Relaxed surfaces of LiCa3CoO6 (R-3c)

Miller indices refer to the conventional cell with roughly a = 9.0 Å, c = 10.5 Å. A slab's termination, or an adsorbate's site, needn't be the most stable one. Unless it was free, the lattice is the bulk crystal's, which may come from another functional.

A (11-20) slab (12 Ca, 4 Co, 4 Li and 24 O atoms, net moment 8 μB), relaxed in r2SCAN:
44
Lattice="6.3013 0 0 -0.3609 8.6817 0 0 0 22.7419" pbc="T T F"
Ca 0.752 0.488 7.744
Ca 2.181 3.603 7.742
O 0.245 5.184 7.711
O 2.328 7.594 7.712
Ca 4.436 6.388 8.13
O 2.751 1.511 8.206
O 0.179 2.583 8.197
O 4.224 4.162 8.491
O 4.651 8.613 8.498
Li 4.617 2.047 8.7
Co 6.048 4.206 9.063
Co 2.826 8.567 9.067
Li 1.285 6.388 9.289
O 1.547 4.319 9.756
O 1.025 8.451 9.757
O 5.699 5.806 10.036
O 3.173 6.964 10.037
Ca 1.466 2.043 10.428
O 3.622 0.854 10.541
O 5.612 3.233 10.534
Ca 3.627 4.81 10.79
Ca 5.246 7.956 10.793
Ca 0.477 4.81 11.949
Ca 2.095 7.955 11.952
O 0.471 0.85 12.208
O 2.462 3.229 12.201
Ca 4.617 2.04 12.314
O 2.55 5.801 12.705
O 0.024 6.959 12.706
O 4.697 4.314 12.985
O 4.175 8.447 12.986
Li 4.437 6.378 13.453
Co 2.896 4.198 13.675
Co -0.325 8.56 13.679
Li 1.466 2.037 14.042
O 1.071 4.152 14.244
O 1.499 8.604 14.251
O 5.904 1.501 14.545
O 3.333 2.573 14.536
Ca 1.287 6.378 14.612
Ca 3.902 0.481 15
Ca 5.331 3.595 14.998
O 3.394 5.171 15.03
O 5.478 7.581 15.031

A (11-20) slab with H added as an adsorbate (12 Ca, 4 Co, 1 H, 4 Li and 24 O atoms, net moment 7 μB), relaxed in r2SCAN with the first 22 atoms held:
45
Lattice="6.3013 0 0 -0.3609 8.6817 0 0 0 22.7419" pbc="T T F"
Ca 0.752 0.488 6.494
Ca 2.181 3.603 6.492
O 0.245 5.184 6.461
O 2.328 7.594 6.462
O 0.179 2.583 6.947
Ca 4.436 6.388 6.88
O 2.751 1.511 6.956
O 4.224 4.162 7.241
O 4.651 8.613 7.248
Li 4.617 2.047 7.45
Co 6.048 4.206 7.813
Co 2.826 8.567 7.817
Li 1.285 6.388 8.039
O 1.547 4.319 8.506
O 1.025 8.451 8.507
O 5.699 5.806 8.786
O 3.173 6.964 8.787
Ca 1.466 2.043 9.178
O 3.622 0.854 9.291
O 5.612 3.233 9.284
Ca 3.627 4.81 9.54
Ca 5.246 7.956 9.543
Ca 0.462 4.819 10.692
Ca 2.068 7.979 10.699
O 0.484 0.891 10.918
O 2.458 3.227 10.949
Ca 4.652 2.017 11.04
O 2.522 5.802 11.443
O -0.028 6.961 11.55
O 4.686 4.307 11.714
O 4.179 8.408 11.795
Li 4.384 6.351 12.174
Co 2.885 4.186 12.407
Co -0.326 8.588 12.436
Li 1.451 2.039 12.621
O 1.063 4.133 12.983
O 1.455 8.597 13.022
O 5.896 1.463 13.298
O 3.331 2.563 13.271
Ca 1.295 6.346 13.365
Ca 3.847 0.481 13.746
Ca 5.316 3.6 13.729
O 3.404 5.174 13.755
O 5.499 7.588 14.106
H 5.958 8.206 14.689

A (11-20) slab (12 Ca, 4 Co, 4 Li and 24 O atoms, net moment 8 μB), relaxed in HSE06+D4 with the first 22 atoms held:
44
Lattice="6.3013 0 0 -0.3609 8.6817 0 0 0 22.7419" pbc="T T F"
Ca 0.752 0.488 6.494
Ca 2.181 3.603 6.492
O 0.245 5.184 6.461
O 2.328 7.594 6.462
O 0.179 2.583 6.947
Ca 4.436 6.388 6.88
O 2.751 1.511 6.956
O 4.224 4.162 7.241
O 4.651 8.613 7.248
Li 4.617 2.047 7.45
Co 6.048 4.206 7.813
Co 2.826 8.567 7.817
Li 1.285 6.388 8.039
O 1.547 4.319 8.506
O 1.025 8.451 8.507
O 5.699 5.806 8.786
O 3.173 6.964 8.787
Ca 1.466 2.043 9.178
O 3.622 0.854 9.291
O 5.612 3.233 9.284
Ca 3.627 4.81 9.54
Ca 5.246 7.956 9.543
Ca 0.48 4.805 10.682
Ca 2.092 7.963 10.685
O 0.465 0.844 10.939
O 2.468 3.244 10.936
Ca 4.618 2.043 11.028
O 2.552 5.802 11.439
O 0.021 6.966 11.439
O 4.688 4.319 11.719
O 4.186 8.449 11.72
Li 4.437 6.383 12.188
Co 2.899 4.206 12.405
Co -0.327 8.561 12.407
Li 1.466 2.042 12.744
O 1.075 4.162 12.961
O 1.497 8.603 12.964
O 5.908 1.5 13.262
O 3.327 2.584 13.256
Ca 1.286 6.383 13.329
Ca 3.897 0.497 13.708
Ca 5.337 3.587 13.707
O 3.39 5.163 13.744
O 5.482 7.6 13.744

A (11-20) slab with H added as an adsorbate (12 Ca, 4 Co, 1 H, 4 Li and 24 O atoms, net moment 7 μB), relaxed in HSE06+D4 with the first 22 atoms held:
45
Lattice="6.3013 0 0 -0.3609 8.6817 0 0 0 22.7419" pbc="T T F"
Ca 0.752 0.488 6.494
Ca 2.181 3.603 6.492
O 0.245 5.184 6.461
O 2.328 7.594 6.462
O 0.179 2.583 6.947
Ca 4.436 6.388 6.88
O 2.751 1.511 6.956
O 4.224 4.162 7.241
O 4.651 8.613 7.248
Li 4.617 2.047 7.45
Co 6.048 4.206 7.813
Co 2.826 8.567 7.817
Li 1.285 6.388 8.039
O 1.547 4.319 8.506
O 1.025 8.451 8.507
O 5.699 5.806 8.786
O 3.173 6.964 8.787
Ca 1.466 2.043 9.178
O 3.622 0.854 9.291
O 5.612 3.233 9.284
Ca 3.627 4.81 9.54
Ca 5.246 7.956 9.543
Ca 0.469 4.816 10.676
Ca 2.07 7.983 10.686
O 0.477 0.879 10.898
O 2.465 3.238 10.934
Ca 4.651 2.018 11.008
O 2.532 5.799 11.426
O -0.032 6.96 11.528
O 4.679 4.308 11.705
O 4.192 8.409 11.772
Li 4.387 6.357 12.145
Co 2.892 4.192 12.391
Co -0.324 8.585 12.404
Li 1.448 2.041 12.59
O 1.066 4.14 12.949
O 1.454 8.593 12.982
O 3.325 2.573 13.241
O 5.899 1.456 13.27
Ca 1.283 6.354 13.328
Ca 3.84 0.492 13.698
Ca 5.331 3.574 13.691
O 3.39 5.16 13.722
O 5.506 7.594 14.071
H 5.947 8.217 14.657
